Relaxed structures from a DFT study of SiCl2SiCl3 adsorbed on Si-terminated tetragonal MoSi2(112) precovered with 3.2 CH per nm²

They can include metastable forms and reference structures, such as a clean host or a free molecule. Learned potentials proposed many of the starting structures, and made any amorphous part.

A slab (C4Cl5H4Mo24Si62), relaxed in rev-vdW-DF2 with the first 48 atoms held:
99
Lattice="12.8556 0 0 -3.222 9.6417 0 0 0 27.5" pbc="T T F"
Si 3.178 3.18 6
Si 9.606 3.18 6
Si -0.039 6.394 6
Si 6.389 6.394 6
Si 3.172 9.608 6
Si 9.6 9.608 6
Si 5.609 2.397 6.673
Si 12.036 2.397 6.673
Si 2.392 5.611 6.673
Si 8.82 5.611 6.673
Si -0.825 8.825 6.673
Si 5.603 8.825 6.673
Mo 1.581 1.583 7.321
Mo 8.009 1.583 7.321
Mo 4.793 4.797 7.321
Mo 11.22 4.797 7.321
Mo 1.576 8.011 7.321
Mo 8.004 8.011 7.321
Si 3.982 0.769 7.968
Si 10.41 0.769 7.968
Si 0.765 3.983 7.968
Si 7.193 3.983 7.968
Si 3.977 7.197 7.968
Si 10.404 7.197 7.968
Si 3.196 3.199 8.641
Si 9.624 3.199 8.641
Si -0.02 6.413 8.641
Si 6.407 6.413 8.641
Si 3.191 9.627 8.641
Si 9.619 9.627 8.641
Mo 5.597 2.385 9.289
Mo 12.024 2.385 9.289
Mo 2.38 5.599 9.289
Mo 8.808 5.599 9.289
Mo -0.836 8.813 9.289
Mo 5.591 8.813 9.289
Si 1.57 1.571 9.937
Si 7.997 1.571 9.937
Si 4.781 4.785 9.937
Si 11.209 4.785 9.937
Si 1.564 7.999 9.937
Si 7.992 7.999 9.937
Si 4 0.787 10.609
Si 10.428 0.787 10.609
Si 0.784 4.001 10.609
Si 7.212 4.001 10.609
Si 3.995 7.215 10.609
Si 10.423 7.215 10.609
Mo 3.202 3.184 11.327
Mo 9.623 3.206 11.275
Mo -0.013 6.413 11.303
Mo 6.406 6.411 11.316
Mo 3.181 9.618 11.267
Mo 9.603 9.63 11.316
Si -0.814 8.834 11.839
Si 5.618 2.375 11.917
Si 12.029 2.385 11.926
Si 2.393 5.604 11.901
Si 8.798 5.612 11.917
Si 5.59 8.838 11.853
Si 8.044 1.602 12.599
Si 4.829 4.795 12.624
Si 11.225 4.817 12.558
Si 1.599 8.051 12.619
Si 1.555 1.593 12.708
Si 7.994 8.046 12.651
Mo 4.044 0.764 13.187
Mo 10.379 0.817 13.178
Mo 0.784 4.019 13.196
Mo 7.243 3.978 13.18
Mo 3.995 7.229 13.151
Mo 10.406 7.233 13.153
Si -0.228 6.485 13.844
Si 9.587 3.188 13.921
Si 3.074 3.262 13.905
Si 6.258 6.525 13.886
Si 9.63 9.5 13.948
Si 3.187 9.591 13.865
Si -0.896 8.989 14.302
Si 9.022 5.55 14.447
Si 2.523 5.68 14.418
Si 5.864 2.3 14.469
Si 11.914 2.619 14.459
Si 5.488 9.028 14.474
C 11.777 0.872 15.008
C 4.109 2.223 14.989
C 7.261 5.466 14.969
C 0.803 5.564 14.996
H 11.457 0.541 15.999
H 3.752 1.929 15.982
H 6.912 5.22 15.977
H 0.481 5.366 16.022
Si 5.406 9.063 16.817
Cl 1.816 8.574 17.104
Cl 8.512 1.406 17.456
Cl 3.787 5.906 17.593
Cl 7.103 8.209 17.68
Si 3.624 7.954 17.892
Cl 3.597 8.289 19.917

A slab (C4Cl5H4Mo24Si62), relaxed in rev-vdW-DF2 with the first 48 atoms held:
99
Lattice="12.8556 0 0 -3.222 9.6417 0 0 0 27.5" pbc="T T F"
Si 3.178 3.18 6
Si 9.606 3.18 6
Si -0.039 6.394 6
Si 6.389 6.394 6
Si 3.172 9.608 6
Si 9.6 9.608 6
Si 5.609 2.397 6.673
Si 12.036 2.397 6.673
Si 2.392 5.611 6.673
Si 8.82 5.611 6.673
Si -0.825 8.825 6.673
Si 5.603 8.825 6.673
Mo 1.581 1.583 7.321
Mo 8.009 1.583 7.321
Mo 4.793 4.797 7.321
Mo 11.22 4.797 7.321
Mo 1.576 8.011 7.321
Mo 8.004 8.011 7.321
Si 3.982 0.769 7.968
Si 10.41 0.769 7.968
Si 0.765 3.983 7.968
Si 7.193 3.983 7.968
Si 3.977 7.197 7.968
Si 10.404 7.197 7.968
Si 3.196 3.199 8.641
Si 9.624 3.199 8.641
Si -0.02 6.413 8.641
Si 6.407 6.413 8.641
Si 3.191 9.627 8.641
Si 9.619 9.627 8.641
Mo 5.597 2.385 9.289
Mo 12.024 2.385 9.289
Mo 2.38 5.599 9.289
Mo 8.808 5.599 9.289
Mo -0.836 8.813 9.289
Mo 5.591 8.813 9.289
Si 1.57 1.571 9.937
Si 7.997 1.571 9.937
Si 4.781 4.785 9.937
Si 11.209 4.785 9.937
Si 1.564 7.999 9.937
Si 7.992 7.999 9.937
Si 4 0.787 10.609
Si 10.428 0.787 10.609
Si 0.784 4.001 10.609
Si 7.212 4.001 10.609
Si 3.995 7.215 10.609
Si 10.423 7.215 10.609
Mo 3.192 3.207 11.274
Mo 9.618 3.185 11.324
Mo -0.015 6.414 11.324
Mo 6.412 6.406 11.305
Mo 3.196 9.626 11.325
Mo 9.611 9.622 11.261
Si 5.623 2.392 11.842
Si -0.83 8.837 11.847
Si 12.031 2.379 11.92
Si 2.38 5.604 11.926
Si 8.815 5.604 11.916
Si 5.597 8.826 11.892
Si 1.587 1.607 12.596
Si 4.788 4.825 12.597
Si 11.237 4.793 12.641
Si 1.557 8.025 12.648
Si 8.039 8.041 12.58
Si 8.032 1.618 12.668
Mo 3.964 0.829 13.143
Mo 10.423 7.261 13.133
Mo 10.472 0.739 13.191
Mo 0.792 3.98 13.186
Mo 7.209 3.997 13.211
Mo 3.995 7.228 13.188
Si 6.156 0.047 13.88
Si 3.1 3.186 13.917
Si -0.205 6.483 13.906
Si 6.251 6.479 13.854
Si 9.614 9.595 13.868
Si 9.545 3.333 13.951
Si 5.411 2.622 14.29
Si 5.692 8.895 14.405
Si -0.944 9.055 14.436
Si -0.597 2.29 14.481
Si 2.588 5.548 14.468
Si 9.06 5.658 14.471
C 10.499 2.168 14.988
C 0.83 5.454 14.993
C 7.312 5.548 14.983
C 3.985 8.761 15.01
H 10.141 1.862 15.975
H 0.478 5.19 15.995
H 6.965 5.308 15.993
H 3.666 8.514 16.026
Si -0.908 9.141 16.776
Cl 8.422 8.487 17.201
Cl 2.066 1.477 17.395
Cl 10.513 5.894 17.556
Cl 0.896 8.449 17.551
Si -2.575 7.925 17.914
Cl -2.548 8.208 19.947

A slab (C4Cl5H4Mo24Si62), relaxed in rev-vdW-DF2 with the first 48 atoms held:
99
Lattice="12.8556 0 0 -3.222 9.6417 0 0 0 27.5" pbc="T T F"
Si 3.178 3.18 6
Si 9.606 3.18 6
Si -0.039 6.394 6
Si 6.389 6.394 6
Si 3.172 9.608 6
Si 9.6 9.608 6
Si 5.609 2.397 6.673
Si 12.036 2.397 6.673
Si 2.392 5.611 6.673
Si 8.82 5.611 6.673
Si -0.825 8.825 6.673
Si 5.603 8.825 6.673
Mo 1.581 1.583 7.321
Mo 8.009 1.583 7.321
Mo 4.793 4.797 7.321
Mo 11.22 4.797 7.321
Mo 1.576 8.011 7.321
Mo 8.004 8.011 7.321
Si 3.982 0.769 7.968
Si 10.41 0.769 7.968
Si 0.765 3.983 7.968
Si 7.193 3.983 7.968
Si 3.977 7.197 7.968
Si 10.404 7.197 7.968
Si 3.196 3.199 8.641
Si 9.624 3.199 8.641
Si -0.02 6.413 8.641
Si 6.407 6.413 8.641
Si 3.191 9.627 8.641
Si 9.619 9.627 8.641
Mo 5.597 2.385 9.289
Mo 12.024 2.385 9.289
Mo 2.38 5.599 9.289
Mo 8.808 5.599 9.289
Mo -0.836 8.813 9.289
Mo 5.591 8.813 9.289
Si 1.57 1.571 9.937
Si 7.997 1.571 9.937
Si 4.781 4.785 9.937
Si 11.209 4.785 9.937
Si 1.564 7.999 9.937
Si 7.992 7.999 9.937
Si 4 0.787 10.609
Si 10.428 0.787 10.609
Si 0.784 4.001 10.609
Si 7.212 4.001 10.609
Si 3.995 7.215 10.609
Si 10.423 7.215 10.609
Mo 3.189 3.192 11.277
Mo 9.626 3.194 11.277
Mo -0.006 6.408 11.304
Mo 6.408 6.412 11.314
Mo 3.182 9.624 11.318
Mo 9.605 9.632 11.315
Si -0.825 8.831 11.828
Si 5.61 2.395 11.855
Si 12.036 2.394 11.916
Si 2.405 5.598 11.918
Si 8.801 5.595 11.924
Si 5.585 8.84 11.926
Si 1.569 1.629 12.638
Si 8.035 1.622 12.642
Si 4.827 4.82 12.62
Si 11.243 4.811 12.564
Si 8.006 8.006 12.63
Si 1.58 8.007 12.665
Mo 3.959 0.812 13.156
Mo 10.427 0.828 13.164
Mo 0.801 4.01 13.184
Mo 7.22 3.96 13.177
Mo 4 7.212 13.183
Mo 10.437 7.209 13.161
Si 6.217 0.118 13.869
Si 3.154 3.185 13.871
Si 9.604 3.171 13.912
Si -0.15 6.447 13.883
Si 9.621 9.449 13.888
Si 6.307 6.54 13.957
Si -0.779 8.867 14.283
Si 11.945 2.607 14.427
Si 5.436 2.643 14.479
Si 2.61 5.545 14.466
Si 9.042 5.496 14.458
Si 5.772 8.845 14.459
C 11.876 0.863 14.994
C 0.864 5.442 15.01
C 7.286 5.388 14.977
C 4.012 8.744 14.967
H 11.615 0.531 16.004
H 6.955 5.114 15.983
H 0.504 5.184 16.01
H 3.672 8.497 15.977
Si 5.346 2.538 16.824
Cl 1.917 1.483 17.204
Cl 1.006 8.708 17.366
Cl 7.22 2.085 17.607
Cl 4.739 4.381 17.611
Si 3.833 1.042 17.845
Cl 3.886 1.208 19.891

A slab (C4Cl5H4Mo24Si62), relaxed in rev-vdW-DF2 with the first 48 atoms held:
99
Lattice="12.8556 0 0 -3.222 9.6417 0 0 0 27.5" pbc="T T F"
Si 3.178 3.18 6
Si 9.606 3.18 6
Si -0.039 6.394 6
Si 6.389 6.394 6
Si 3.172 9.608 6
Si 9.6 9.608 6
Si 5.609 2.397 6.673
Si 12.036 2.397 6.673
Si 2.392 5.611 6.673
Si 8.82 5.611 6.673
Si -0.825 8.825 6.673
Si 5.603 8.825 6.673
Mo 1.581 1.583 7.321
Mo 8.009 1.583 7.321
Mo 4.793 4.797 7.321
Mo 11.22 4.797 7.321
Mo 1.576 8.011 7.321
Mo 8.004 8.011 7.321
Si 3.982 0.769 7.968
Si 10.41 0.769 7.968
Si 0.765 3.983 7.968
Si 7.193 3.983 7.968
Si 3.977 7.197 7.968
Si 10.404 7.197 7.968
Si 3.196 3.199 8.641
Si 9.624 3.199 8.641
Si -0.02 6.413 8.641
Si 6.407 6.413 8.641
Si 3.191 9.627 8.641
Si 9.619 9.627 8.641
Mo 5.597 2.385 9.289
Mo 12.024 2.385 9.289
Mo 2.38 5.599 9.289
Mo 8.808 5.599 9.289
Mo -0.836 8.813 9.289
Mo 5.591 8.813 9.289
Si 1.57 1.571 9.937
Si 7.997 1.571 9.937
Si 4.781 4.785 9.937
Si 11.209 4.785 9.937
Si 1.564 7.999 9.937
Si 7.992 7.999 9.937
Si 4 0.787 10.609
Si 10.428 0.787 10.609
Si 0.784 4.001 10.609
Si 7.212 4.001 10.609
Si 3.995 7.215 10.609
Si 10.423 7.215 10.609
Mo 3.182 3.202 11.311
Mo 9.628 3.196 11.317
Mo -0.027 6.404 11.281
Mo 6.401 6.417 11.277
Mo 3.203 9.625 11.305
Mo 9.623 9.621 11.311
Si 8.834 5.602 11.838
Si 5.603 2.407 11.853
Si 12.021 2.404 11.908
Si 2.393 5.602 11.908
Si -0.836 8.808 11.917
Si 5.607 8.817 11.923
Si 1.611 1.59 12.629
Si -1.598 4.832 12.641
Si 1.605 8.03 12.57
Si 8.019 8.041 12.611
Si 7.988 1.583 12.665
Si 4.785 4.828 12.65
Mo 4.003 0.769 13.128
Mo 7.177 4.038 13.134
Mo 10.436 0.791 13.191
Mo 0.785 4.024 13.179
Mo 4.004 7.215 13.173
Mo 10.442 7.186 13.203
Si 6.274 0.098 13.917
Si 12.74 0.081 13.907
Si 3.307 3.029 13.909
Si 9.386 3.267 13.87
Si -0.022 6.397 13.911
Si 6.314 6.397 13.911
Si 8.626 5.831 14.283
Si -0.693 2.443 14.42
Si 2.318 5.828 14.426
Si 5.683 2.438 14.472
Si -0.559 8.748 14.466
Si 5.801 8.749 14.472
C 10.437 2.33 14.995
C 2.252 4.078 14.961
C 4.045 8.644 14.985
C -2.315 8.661 14.978
H 10.108 2.092 16.01
H 1.963 3.755 15.965
H -2.671 8.371 15.971
H 3.691 8.364 15.981
Si 5.663 2.452 16.816
Cl 2.194 1.451 17.517
Cl 5.207 4.366 17.5
Cl 1.265 8.689 17.491
Cl 7.526 1.925 17.59
Si 4.164 1.038 17.979
Cl 4.397 1.229 20.01
